Relaxed structures from a DFT study of the reaction CH3* → CH2* + H* (decomposition of an adsorbed fragment; the group's H moves to a surface Si atom that is two bonds from its site, and its C atom bonds to a surface Si atom that is bonded to its site) at the two atoms of one dimer (Si-CH3 and Si-H) on otherwise clean Si(001)-2×1

They can include metastable forms and reference structures, such as a clean host or a free molecule. Learned potentials proposed many of the starting structures, and made any amorphous part.

A slab (CH38Si112), relaxed in r2SCAN+rVV10 with the first 64 atoms held:
151
Lattice="15.3748 0 0 0 15.3748 0 0 0 25" pbc="T T F"
H 1.922 0.789 6
H 5.766 0.789 6
H 9.609 0.789 6
H 13.453 0.789 6
H 1.922 3.055 6
H 5.766 3.055 6
H 9.609 3.055 6
H 13.453 3.055 6
H 1.922 4.633 6
H 5.766 4.633 6
H 9.609 4.633 6
H 13.453 4.633 6
H 1.922 6.899 6
H 5.766 6.899 6
H 9.609 6.899 6
H 13.453 6.899 6
H 1.922 8.476 6
H 5.766 8.476 6
H 9.609 8.476 6
H 13.453 8.476 6
H 1.922 10.742 6
H 5.766 10.742 6
H 9.609 10.742 6
H 13.453 10.742 6
H 1.922 12.32 6
H 5.766 12.32 6
H 9.609 12.32 6
H 13.453 12.32 6
H 1.922 14.586 6
H 5.766 14.586 6
H 9.609 14.586 6
H 13.453 14.586 6
Si 1.922 1.922 6.968
Si 5.766 1.922 6.968
Si 9.609 1.922 6.968
Si 13.453 1.922 6.968
Si 1.922 5.766 6.968
Si 5.766 5.766 6.968
Si 9.609 5.766 6.968
Si 13.453 5.766 6.968
Si 1.922 9.609 6.968
Si 5.766 9.609 6.968
Si 9.609 9.609 6.968
Si 13.453 9.609 6.968
Si 1.922 13.453 6.968
Si 5.766 13.453 6.968
Si 9.609 13.453 6.968
Si 13.453 13.453 6.968
Si 0 1.922 8.327
Si 3.844 1.922 8.327
Si 7.687 1.922 8.327
Si 11.531 1.922 8.327
Si 0 5.766 8.327
Si 3.844 5.766 8.327
Si 7.687 5.766 8.327
Si 11.531 5.766 8.327
Si 0 9.609 8.327
Si 3.844 9.609 8.327
Si 7.687 9.609 8.327
Si 11.531 9.609 8.327
Si 0 13.453 8.327
Si 3.844 13.453 8.327
Si 7.687 13.453 8.327
Si 11.531 13.453 8.327
Si 7.673 -0.001 9.686
Si 11.588 0.001 9.687
Si 15.353 0 9.687
Si 3.861 3.842 9.681
Si 7.643 3.848 9.69
Si 11.549 3.846 9.686
Si 15.318 3.841 9.675
Si 3.902 7.688 9.677
Si 7.662 7.687 9.68
Si 11.585 7.685 9.683
Si 15.356 7.687 9.683
Si 3.863 11.533 9.684
Si 7.638 11.528 9.693
Si 11.537 11.53 9.692
Si 15.317 11.535 9.675
Si 3.904 15.372 9.679
Si 1.951 -0.001 10.938
Si 1.893 3.842 10.938
Si 1.951 7.688 10.938
Si 9.624 7.678 10.939
Si 1.893 11.532 10.937
Si 9.635 0.004 10.956
Si 9.595 3.875 10.969
Si 9.583 11.505 10.985
Si 13.476 0.004 11.147
Si 5.74 3.84 11.127
Si 13.437 3.831 11.125
Si 5.782 7.691 11.133
Si 13.477 7.685 11.134
Si 5.739 11.533 11.138
Si 13.432 11.546 11.123
Si 5.79 15.366 11.133
Si 1.922 1.92 12.265
Si 9.642 1.937 12.262
Si 1.923 5.765 12.263
Si 9.608 5.8 12.305
Si 1.923 9.611 12.265
Si 9.578 9.561 12.3
Si 1.922 13.453 12.264
Si 9.61 13.45 12.29
Si 5.752 1.914 12.528
Si 13.466 5.75 12.522
Si 5.754 5.758 12.524
Si 5.765 9.617 12.54
Si 13.474 9.628 12.515
Si 13.444 1.924 12.557
Si 5.765 13.453 12.554
Si 13.454 13.455 12.554
Si 3.737 1.811 13.801
Si 11.407 1.871 13.803
Si 0.105 2.029 13.798
Si 7.791 1.955 13.752
Si 0.106 5.653 13.792
Si 7.771 5.772 13.773
Si 11.448 5.766 13.768
Si 3.739 5.874 13.794
Si 3.74 9.503 13.796
Si 7.78 9.642 13.806
Si 11.453 9.575 13.752
Si 0.107 9.722 13.796
Si 0.109 13.346 13.802
Si 7.788 13.345 13.826
Si 3.735 13.56 13.802
Si 11.432 13.574 13.825
Si 0.991 0.002 14.535
Si 2.858 3.845 14.53
Si 0.982 7.686 14.523
Si 2.852 11.529 14.534
Si 10.514 11.564 14.539
Si 8.722 15.349 14.551
Si 10.84 3.835 14.981
Si 8.433 3.854 14.988
Si 7.954 7.695 15.117
Si 11.229 7.677 15.127
Si 10.936 0.032 15.25
Si 8.302 11.498 15.216
Si 3.216 -0.001 15.263
Si 0.634 3.843 15.254
Si 3.207 7.688 15.251
Si 0.628 11.531 15.263
H 6.839 7.679 16.112
C 9.593 7.687 16.069
H 12.357 7.699 16.106
H 7.888 3.824 16.378
H 11.345 3.854 16.386
H 9.593 6.812 16.732
H 9.593 8.569 16.721

A slab (CH36Si112), relaxed in r2SCAN+rVV10 with the first 64 atoms held:
149
Lattice="15.3748 0 0 0 15.3748 0 0 0 25" pbc="T T F"
H 1.922 0.789 6
H 5.766 0.789 6
H 9.609 0.789 6
H 13.453 0.789 6
H 1.922 3.055 6
H 5.766 3.055 6
H 9.609 3.055 6
H 13.453 3.055 6
H 1.922 4.633 6
H 5.766 4.633 6
H 9.609 4.633 6
H 13.453 4.633 6
H 1.922 6.899 6
H 5.766 6.899 6
H 9.609 6.899 6
H 13.453 6.899 6
H 1.922 8.476 6
H 5.766 8.476 6
H 9.609 8.476 6
H 13.453 8.476 6
H 1.922 10.742 6
H 5.766 10.742 6
H 9.609 10.742 6
H 13.453 10.742 6
H 1.922 12.32 6
H 5.766 12.32 6
H 9.609 12.32 6
H 13.453 12.32 6
H 1.922 14.586 6
H 5.766 14.586 6
H 9.609 14.586 6
H 13.453 14.586 6
Si 1.922 1.922 6.968
Si 5.766 1.922 6.968
Si 9.609 1.922 6.968
Si 13.453 1.922 6.968
Si 1.922 5.766 6.968
Si 5.766 5.766 6.968
Si 9.609 5.766 6.968
Si 13.453 5.766 6.968
Si 1.922 9.609 6.968
Si 5.766 9.609 6.968
Si 9.609 9.609 6.968
Si 13.453 9.609 6.968
Si 1.922 13.453 6.968
Si 5.766 13.453 6.968
Si 9.609 13.453 6.968
Si 13.453 13.453 6.968
Si 0 1.922 8.327
Si 3.844 1.922 8.327
Si 7.687 1.922 8.327
Si 11.531 1.922 8.327
Si 0 5.766 8.327
Si 3.844 5.766 8.327
Si 7.687 5.766 8.327
Si 11.531 5.766 8.327
Si 0 9.609 8.327
Si 3.844 9.609 8.327
Si 7.687 9.609 8.327
Si 11.531 9.609 8.327
Si 0 13.453 8.327
Si 3.844 13.453 8.327
Si 7.687 13.453 8.327
Si 11.531 13.453 8.327
Si 7.673 -0.001 9.686
Si 11.587 0.001 9.688
Si 15.354 0 9.686
Si 3.863 3.842 9.681
Si 7.647 3.848 9.692
Si 11.551 3.845 9.684
Si 15.32 3.841 9.675
Si 3.901 7.689 9.677
Si 7.659 7.687 9.68
Si 11.579 7.685 9.687
Si 15.355 7.688 9.683
Si 3.863 11.533 9.684
Si 7.637 11.528 9.692
Si 11.54 11.53 9.69
Si 15.318 11.535 9.675
Si 3.904 15.372 9.678
Si 1.951 -0.001 10.938
Si 1.895 3.842 10.938
Si 1.949 7.688 10.939
Si 9.616 7.679 10.946
Si 1.893 11.532 10.938
Si 9.635 0.005 10.959
Si 9.602 3.872 10.972
Si 9.584 11.508 10.978
Si 13.477 0.003 11.145
Si 5.743 3.839 11.128
Si 13.438 3.832 11.124
Si 5.78 7.692 11.133
Si 13.475 7.688 11.132
Si 5.739 11.533 11.138
Si 13.433 11.545 11.122
Si 5.789 15.365 11.132
Si 1.921 1.92 12.266
Si 9.642 1.939 12.274
Si 1.922 5.765 12.263
Si 9.605 5.794 12.309
Si 1.921 9.61 12.266
Si 9.574 9.568 12.299
Si 1.921 13.453 12.265
Si 9.609 13.45 12.286
Si 5.75 1.912 12.528
Si 5.748 5.759 12.523
Si 13.471 5.752 12.519
Si 5.761 9.618 12.541
Si 13.473 9.628 12.515
Si 13.451 1.923 12.553
Si 5.765 13.452 12.555
Si 13.455 13.453 12.551
Si 11.449 9.579 13.75
Si 3.735 1.811 13.801
Si 11.422 1.861 13.808
Si 0.106 2.03 13.8
Si 7.785 1.951 13.756
Si 0.108 5.654 13.794
Si 7.76 5.763 13.776
Si 11.456 5.78 13.765
Si 3.737 5.875 13.796
Si 3.738 9.502 13.797
Si 0.106 9.722 13.798
Si 7.773 9.66 13.81
Si 0.108 13.345 13.803
Si 7.789 13.344 13.825
Si 3.734 13.559 13.803
Si 11.433 13.57 13.819
Si 0.988 0.001 14.538
Si 2.856 3.845 14.531
Si 0.984 7.688 14.527
Si 2.85 11.528 14.534
Si 10.512 11.565 14.541
Si 8.726 15.345 14.545
Si 10.82 3.838 14.913
Si 8.428 3.85 14.991
Si 7.988 7.698 15.058
Si 11.236 7.685 15.132
Si 10.94 0.022 15.248
Si 8.3 11.505 15.229
Si 0.632 3.844 15.257
Si 3.21 7.688 15.256
Si 0.626 11.531 15.265
Si 3.213 15.373 15.263
C 9.591 7.685 16.07
H 12.371 7.711 16.106
H 7.893 3.82 16.384
H 9.59 6.804 16.723
H 9.585 8.566 16.724

A slab (CH36Si112), relaxed in r2SCAN+rVV10 with the first 64 atoms held:
149
Lattice="15.3748 0 0 0 15.3748 0 0 0 25" pbc="T T F"
H 1.922 0.789 6
H 5.766 0.789 6
H 9.609 0.789 6
H 13.453 0.789 6
H 1.922 3.055 6
H 5.766 3.055 6
H 9.609 3.055 6
H 13.453 3.055 6
H 1.922 4.633 6
H 5.766 4.633 6
H 9.609 4.633 6
H 13.453 4.633 6
H 1.922 6.899 6
H 5.766 6.899 6
H 9.609 6.899 6
H 13.453 6.899 6
H 1.922 8.476 6
H 5.766 8.476 6
H 9.609 8.476 6
H 13.453 8.476 6
H 1.922 10.742 6
H 5.766 10.742 6
H 9.609 10.742 6
H 13.453 10.742 6
H 1.922 12.32 6
H 5.766 12.32 6
H 9.609 12.32 6
H 13.453 12.32 6
H 1.922 14.586 6
H 5.766 14.586 6
H 9.609 14.586 6
H 13.453 14.586 6
Si 1.922 1.922 6.968
Si 5.766 1.922 6.968
Si 9.609 1.922 6.968
Si 13.453 1.922 6.968
Si 1.922 5.766 6.968
Si 5.766 5.766 6.968
Si 9.609 5.766 6.968
Si 13.453 5.766 6.968
Si 1.922 9.609 6.968
Si 5.766 9.609 6.968
Si 9.609 9.609 6.968
Si 13.453 9.609 6.968
Si 1.922 13.453 6.968
Si 5.766 13.453 6.968
Si 9.609 13.453 6.968
Si 13.453 13.453 6.968
Si 0 1.922 8.327
Si 3.844 1.922 8.327
Si 7.687 1.922 8.327
Si 11.531 1.922 8.327
Si 0 5.766 8.327
Si 3.844 5.766 8.327
Si 7.687 5.766 8.327
Si 11.531 5.766 8.327
Si 0 9.609 8.327
Si 3.844 9.609 8.327
Si 7.687 9.609 8.327
Si 11.531 9.609 8.327
Si 0 13.453 8.327
Si 3.844 13.453 8.327
Si 7.687 13.453 8.327
Si 11.531 13.453 8.327
Si 3.907 0 9.682
Si 7.662 0 9.685
Si 11.573 0.003 9.693
Si 15.35 0.003 9.692
Si 3.868 3.839 9.682
Si 7.661 3.845 9.703
Si 15.326 3.841 9.672
Si 11.559 3.851 9.689
Si 3.892 7.689 9.67
Si 7.658 7.689 9.673
Si 11.581 7.686 9.686
Si 15.348 7.687 9.683
Si 3.866 11.536 9.68
Si 7.642 11.527 9.694
Si 11.544 11.522 9.69
Si 15.327 11.534 9.667
Si 1.952 0.002 10.941
Si 1.899 3.839 10.937
Si 1.943 7.685 10.934
Si 9.613 7.662 10.939
Si 1.898 11.536 10.935
Si 9.616 0.012 10.962
Si 9.619 3.85 10.993
Si 9.591 11.501 10.987
Si 5.786 0.003 11.145
Si 13.463 0.019 11.148
Si 5.748 3.817 11.129
Si 13.451 3.836 11.121
Si 5.776 7.688 11.114
Si 13.47 7.676 11.143
Si 13.445 11.542 11.107
Si 5.741 11.558 11.135
Si 1.924 1.922 12.273
Si 9.601 1.92 12.318
Si 1.92 5.764 12.259
Si 9.657 5.8 12.315
Si 9.61 9.539 12.307
Si 1.92 9.611 12.252
Si 9.557 13.449 12.273
Si 1.926 13.454 12.266
Si 13.455 5.741 12.534
Si 5.732 5.754 12.492
Si 5.729 9.622 12.501
Si 13.489 9.632 12.504
Si 13.478 13.453 12.522
Si 5.789 1.915 12.569
Si 13.439 1.939 12.563
Si 5.784 13.464 12.57
Si 7.743 5.648 13.734
Si 3.748 1.812 13.8
Si 7.816 1.89 13.828
Si 0.101 2.04 13.801
Si 11.429 2.096 13.85
Si 0.105 5.648 13.793
Si 11.455 5.678 13.812
Si 3.735 5.868 13.785
Si 3.728 9.51 13.786
Si 11.486 9.573 13.768
Si 0.117 9.722 13.794
Si 7.725 9.728 13.783
Si 0.113 13.346 13.8
Si 7.813 13.488 13.835
Si 11.449 13.497 13.761
Si 3.743 13.568 13.802
Si 0.981 0.01 14.534
Si 10.47 0.096 14.54
Si 2.859 3.837 14.531
Si 0.99 7.681 14.52
Si 2.852 11.543 14.529
Si 10.47 11.539 14.52
Si 8.219 7.677 14.7
Si 8.497 3.817 15.026
Si 11.311 7.641 15.098
Si 8.265 0.004 15.205
Si 3.218 7.688 15.241
Si 8.27 11.563 15.178
Si 3.203 0.004 15.257
Si 0.636 3.847 15.263
Si 10.916 3.894 15.301
Si 0.628 11.532 15.262
C 9.589 7.679 15.944
H 12.349 7.68 16.172
H 7.814 3.892 16.354
H 9.539 6.788 16.579
H 9.54 8.579 16.568

A slab (CH36Si112), relaxed in r2SCAN+rVV10 with the first 64 atoms held:
149
Lattice="15.3748 0 0 0 15.3748 0 0 0 25" pbc="T T F"
H 1.922 0.789 6
H 5.766 0.789 6
H 9.609 0.789 6
H 13.453 0.789 6
H 1.922 3.055 6
H 5.766 3.055 6
H 9.609 3.055 6
H 13.453 3.055 6
H 1.922 4.633 6
H 5.766 4.633 6
H 9.609 4.633 6
H 13.453 4.633 6
H 1.922 6.899 6
H 5.766 6.899 6
H 9.609 6.899 6
H 13.453 6.899 6
H 1.922 8.476 6
H 5.766 8.476 6
H 9.609 8.476 6
H 13.453 8.476 6
H 1.922 10.742 6
H 5.766 10.742 6
H 9.609 10.742 6
H 13.453 10.742 6
H 1.922 12.32 6
H 5.766 12.32 6
H 9.609 12.32 6
H 13.453 12.32 6
H 1.922 14.586 6
H 5.766 14.586 6
H 9.609 14.586 6
H 13.453 14.586 6
Si 1.922 1.922 6.968
Si 5.766 1.922 6.968
Si 9.609 1.922 6.968
Si 13.453 1.922 6.968
Si 1.922 5.766 6.968
Si 5.766 5.766 6.968
Si 9.609 5.766 6.968
Si 13.453 5.766 6.968
Si 1.922 9.609 6.968
Si 5.766 9.609 6.968
Si 9.609 9.609 6.968
Si 13.453 9.609 6.968
Si 1.922 13.453 6.968
Si 5.766 13.453 6.968
Si 9.609 13.453 6.968
Si 13.453 13.453 6.968
Si 0 1.922 8.327
Si 3.844 1.922 8.327
Si 7.687 1.922 8.327
Si 11.531 1.922 8.327
Si 0 5.766 8.327
Si 3.844 5.766 8.327
Si 7.687 5.766 8.327
Si 11.531 5.766 8.327
Si 0 9.609 8.327
Si 3.844 9.609 8.327
Si 7.687 9.609 8.327
Si 11.531 9.609 8.327
Si 0 13.453 8.327
Si 3.844 13.453 8.327
Si 7.687 13.453 8.327
Si 11.531 13.453 8.327
Si 3.907 0.001 9.682
Si 7.663 0 9.685
Si 3.867 3.839 9.68
Si 7.643 3.848 9.694
Si 15.327 3.841 9.667
Si 11.545 3.853 9.69
Si 3.892 7.686 9.671
Si 7.658 7.686 9.673
Si 11.582 7.689 9.686
Si 15.348 7.688 9.683
Si 3.868 11.536 9.682
Si 7.66 11.53 9.703
Si 11.558 11.523 9.688
Si 15.326 11.534 9.672
Si 11.572 15.372 9.693
Si 15.351 15.372 9.692
Si 1.899 3.838 10.934
Si 1.943 7.689 10.934
Si 9.613 7.712 10.939
Si 1.899 11.535 10.937
Si 1.952 15.372 10.941
Si 9.592 3.872 10.988
Si 9.618 11.523 10.993
Si 9.616 15.362 10.963
Si 5.742 3.817 11.135
Si 13.445 3.833 11.106
Si 5.777 7.686 11.114
Si 13.471 7.7 11.142
Si 13.45 11.539 11.121
Si 5.748 11.558 11.13
Si 5.787 15.373 11.145
Si 13.464 15.356 11.147
Si 1.924 1.921 12.266
Si 9.558 1.925 12.276
Si 1.92 5.763 12.251
Si 9.611 5.835 12.306
Si 1.919 9.61 12.259
Si 9.657 9.574 12.316
Si 1.924 13.452 12.273
Si 9.601 13.453 12.318
Si 13.479 1.922 12.521
Si 13.49 5.744 12.503
Si 5.729 5.753 12.503
Si 5.732 9.621 12.491
Si 13.455 9.635 12.534
Si 5.785 1.91 12.571
Si 13.438 13.437 12.562
Si 5.789 13.461 12.57
Si 7.741 9.728 13.735
Si 3.742 1.808 13.8
Si 7.814 1.885 13.837
Si 11.451 1.879 13.763
Si 0.112 2.027 13.8
Si 7.727 5.648 13.783
Si 0.117 5.651 13.794
Si 11.488 5.804 13.767
Si 3.727 5.867 13.786
Si 3.735 9.509 13.784
Si 0.105 9.725 13.793
Si 11.455 9.699 13.813
Si 0.101 13.334 13.801
Si 11.427 13.283 13.847
Si 7.817 13.488 13.829
Si 3.748 13.565 13.801
Si 2.851 3.834 14.528
Si 10.475 3.838 14.521
Si 0.989 7.692 14.519
Si 2.859 11.539 14.531
Si 10.469 15.283 14.542
Si 0.981 15.364 14.533
Si 8.22 7.699 14.7
Si 8.496 11.559 15.026
Si 11.311 7.735 15.098
Si 8.275 3.812 15.178
Si 3.218 7.689 15.241
Si 8.264 15.372 15.211
Si 3.203 -0.001 15.256
Si 0.628 3.841 15.264
Si 0.636 11.526 15.262
Si 10.916 11.485 15.3
C 9.59 7.698 15.944
H 12.35 7.695 16.172
H 7.817 11.481 16.356
H 9.541 6.8 16.569
H 9.54 8.591 16.579

A slab (CH36Si112), relaxed in r2SCAN+rVV10 with the first 64 atoms held:
149
Lattice="15.3748 0 0 0 15.3748 0 0 0 25" pbc="T T F"
H 1.922 0.789 6
H 5.766 0.789 6
H 9.609 0.789 6
H 13.453 0.789 6
H 1.922 3.055 6
H 5.766 3.055 6
H 9.609 3.055 6
H 13.453 3.055 6
H 1.922 4.633 6
H 5.766 4.633 6
H 9.609 4.633 6
H 13.453 4.633 6
H 1.922 6.899 6
H 5.766 6.899 6
H 9.609 6.899 6
H 13.453 6.899 6
H 1.922 8.476 6
H 5.766 8.476 6
H 9.609 8.476 6
H 13.453 8.476 6
H 1.922 10.742 6
H 5.766 10.742 6
H 9.609 10.742 6
H 13.453 10.742 6
H 1.922 12.32 6
H 5.766 12.32 6
H 9.609 12.32 6
H 13.453 12.32 6
H 1.922 14.586 6
H 5.766 14.586 6
H 9.609 14.586 6
H 13.453 14.586 6
Si 1.922 1.922 6.968
Si 5.766 1.922 6.968
Si 9.609 1.922 6.968
Si 13.453 1.922 6.968
Si 1.922 5.766 6.968
Si 5.766 5.766 6.968
Si 9.609 5.766 6.968
Si 13.453 5.766 6.968
Si 1.922 9.609 6.968
Si 5.766 9.609 6.968
Si 9.609 9.609 6.968
Si 13.453 9.609 6.968
Si 1.922 13.453 6.968
Si 5.766 13.453 6.968
Si 9.609 13.453 6.968
Si 13.453 13.453 6.968
Si 0 1.922 8.327
Si 3.844 1.922 8.327
Si 7.687 1.922 8.327
Si 11.531 1.922 8.327
Si 0 5.766 8.327
Si 3.844 5.766 8.327
Si 7.687 5.766 8.327
Si 11.531 5.766 8.327
Si 0 9.609 8.327
Si 3.844 9.609 8.327
Si 7.687 9.609 8.327
Si 11.531 9.609 8.327
Si 0 13.453 8.327
Si 3.844 13.453 8.327
Si 7.687 13.453 8.327
Si 11.531 13.453 8.327
Si 3.904 0.007 9.69
Si 7.668 0.008 9.698
Si 11.55 0.012 9.718
Si 15.334 0.001 9.696
Si 3.857 3.833 9.672
Si 7.636 3.841 9.671
Si 11.586 3.823 9.656
Si 15.329 3.838 9.671
Si 3.886 7.698 9.66
Si 7.657 7.69 9.664
Si 11.606 7.709 9.663
Si 15.357 7.693 9.681
Si 3.873 11.524 9.703
Si 7.647 11.523 9.707
Si 11.53 11.519 9.711
Si 15.305 11.53 9.686
Si 1.94 -0.001 10.937
Si 1.9 3.84 10.94
Si 9.62 3.793 10.879
Si 1.949 7.691 10.938
Si 9.637 7.738 10.88
Si 1.889 11.531 10.943
Si 9.591 0.042 11.026
Si 9.576 11.487 11.028
Si 5.734 3.814 11.108
Si 13.455 3.827 11.119
Si 5.763 7.714 11.092
Si 13.484 7.705 11.134
Si 5.796 0.02 11.157
Si 13.45 0.002 11.169
Si 5.765 11.509 11.173
Si 13.421 11.53 11.155
Si 9.782 5.765 12.031
Si 1.916 1.919 12.268
Si 1.953 5.767 12.259
Si 1.913 9.609 12.271
Si 1.914 13.455 12.268
Si 9.627 13.452 12.302
Si 9.573 1.993 12.376
Si 5.719 5.77 12.419
Si 9.57 9.536 12.378
Si 13.525 5.76 12.488
Si 5.748 13.459 12.545
Si 5.784 1.945 12.597
Si 13.434 1.936 12.573
Si 5.781 9.569 12.596
Si 13.432 9.608 12.573
Si 13.424 13.448 12.579
Si 7.884 5.768 13.283
Si 11.486 5.762 13.651
Si 3.733 1.81 13.8
Si 11.399 1.937 13.847
Si 0.102 2.034 13.805
Si 0.139 5.661 13.785
Si 3.768 5.874 13.798
Si 3.73 9.491 13.802
Si 11.398 9.598 13.848
Si 0.097 9.718 13.811
Si 0.097 13.35 13.803
Si 7.769 13.457 13.8
Si 11.392 13.451 13.85
Si 3.728 13.564 13.804
Si 7.753 2.146 13.992
Si 7.751 9.378 13.991
Si 0.989 0.003 14.537
Si 2.866 3.845 14.526
Si 0.999 7.693 14.536
Si 2.859 11.527 14.537
Si 8.715 0.085 14.596
Si 8.702 11.447 14.592
Si 10.85 3.939 14.965
Si 8.475 4.302 14.972
Si 8.481 7.23 14.974
Si 10.857 7.591 14.963
Si 10.921 0.012 15.146
Si 10.909 11.519 15.145
Si 3.214 0.002 15.27
Si 0.646 3.853 15.255
Si 3.226 7.681 15.266
Si 0.637 11.536 15.256
C 7.988 5.767 16.22
H 6.898 5.773 16.348
H 11.381 4.056 16.356
H 11.393 7.475 16.353
H 8.451 5.765 17.209

A slab (CH36Si112), relaxed in r2SCAN+rVV10 with the first 64 atoms held:
149
Lattice="15.3748 0 0 0 15.3748 0 0 0 25" pbc="T T F"
H 1.922 0.789 6
H 5.766 0.789 6
H 9.609 0.789 6
H 13.453 0.789 6
H 1.922 3.055 6
H 5.766 3.055 6
H 9.609 3.055 6
H 13.453 3.055 6
H 1.922 4.633 6
H 5.766 4.633 6
H 9.609 4.633 6
H 13.453 4.633 6
H 1.922 6.899 6
H 5.766 6.899 6
H 9.609 6.899 6
H 13.453 6.899 6
H 1.922 8.476 6
H 5.766 8.476 6
H 9.609 8.476 6
H 13.453 8.476 6
H 1.922 10.742 6
H 5.766 10.742 6
H 9.609 10.742 6
H 13.453 10.742 6
H 1.922 12.32 6
H 5.766 12.32 6
H 9.609 12.32 6
H 13.453 12.32 6
H 1.922 14.586 6
H 5.766 14.586 6
H 9.609 14.586 6
H 13.453 14.586 6
Si 1.922 1.922 6.968
Si 5.766 1.922 6.968
Si 9.609 1.922 6.968
Si 13.453 1.922 6.968
Si 1.922 5.766 6.968
Si 5.766 5.766 6.968
Si 9.609 5.766 6.968
Si 13.453 5.766 6.968
Si 1.922 9.609 6.968
Si 5.766 9.609 6.968
Si 9.609 9.609 6.968
Si 13.453 9.609 6.968
Si 1.922 13.453 6.968
Si 5.766 13.453 6.968
Si 9.609 13.453 6.968
Si 13.453 13.453 6.968
Si 0 1.922 8.327
Si 3.844 1.922 8.327
Si 7.687 1.922 8.327
Si 11.531 1.922 8.327
Si 0 5.766 8.327
Si 3.844 5.766 8.327
Si 7.687 5.766 8.327
Si 11.531 5.766 8.327
Si 0 9.609 8.327
Si 3.844 9.609 8.327
Si 7.687 9.609 8.327
Si 11.531 9.609 8.327
Si 0 13.453 8.327
Si 3.844 13.453 8.327
Si 7.687 13.453 8.327
Si 11.531 13.453 8.327
Si 11.588 0 9.693
Si 15.351 0.002 9.691
Si 3.857 3.84 9.68
Si 7.648 3.85 9.692
Si 11.551 3.85 9.693
Si 15.317 3.839 9.673
Si 3.895 7.689 9.672
Si 7.66 7.688 9.673
Si 11.583 7.687 9.687
Si 15.351 7.686 9.68
Si 3.86 11.535 9.678
Si 7.639 11.526 9.691
Si 11.543 11.524 9.693
Si 15.321 11.536 9.671
Si 3.909 15.373 9.681
Si 7.68 15.372 9.69
Si 1.954 0.002 10.938
Si 1.891 3.839 10.939
Si 1.945 7.686 10.933
Si 9.614 7.67 10.939
Si 1.894 11.536 10.936
Si 9.639 0.008 10.971
Si 9.594 3.862 10.983
Si 9.584 11.507 10.985
Si 5.739 3.825 11.118
Si 13.445 3.827 11.128
Si 5.781 7.688 11.118
Si 13.476 7.676 11.138
Si 5.737 11.547 11.127
Si 13.441 11.551 11.119
Si 5.797 15.372 11.137
Si 13.475 0.016 11.157
Si 1.925 1.92 12.272
Si 9.664 1.936 12.295
Si 1.922 5.766 12.259
Si 9.664 5.806 12.316
Si 9.613 9.547 12.302
Si 1.923 9.61 12.253
Si 9.616 13.444 12.294
Si 1.928 13.456 12.265
Si 5.772 1.915 12.542
Si 13.461 5.741 12.527
Si 5.737 5.752 12.497
Si 5.737 9.621 12.508
Si 13.495 9.629 12.498
Si 13.463 13.458 12.549
Si 13.426 1.932 12.578
Si 5.772 13.456 12.558
Si 7.75 5.654 13.743
Si 3.748 1.811 13.799
Si 0.101 2.032 13.8
Si 7.811 1.979 13.776
Si 0.107 5.649 13.793
Si 11.469 5.665 13.808
Si 3.737 5.869 13.784
Si 3.731 9.507 13.787
Si 11.491 9.574 13.753
Si 0.119 9.721 13.794
Si 7.739 9.739 13.785
Si 0.116 13.351 13.8
Si 7.8 13.354 13.823
Si 3.742 13.566 13.804
Si 11.448 13.58 13.824
Si 11.405 1.993 13.852
Si 0.997 0.01 14.535
Si 2.862 3.839 14.531
Si 0.993 7.68 14.52
Si 2.853 11.538 14.53
Si 10.549 11.565 14.534
Si 8.724 15.363 14.555
Si 8.228 7.685 14.701
Si 8.577 3.838 15.032
Si 11.32 7.639 15.086
Si 10.936 0.064 15.193
Si 3.223 7.687 15.244
Si 8.33 11.522 15.242
Si 3.222 0.004 15.264
Si 0.64 3.842 15.255
Si 10.98 3.856 15.27
Si 0.631 11.534 15.26
C 9.601 7.675 15.939
H 12.36 7.69 16.158
H 7.854 3.858 16.339
H 9.554 6.779 16.569
H 9.558 8.57 16.57
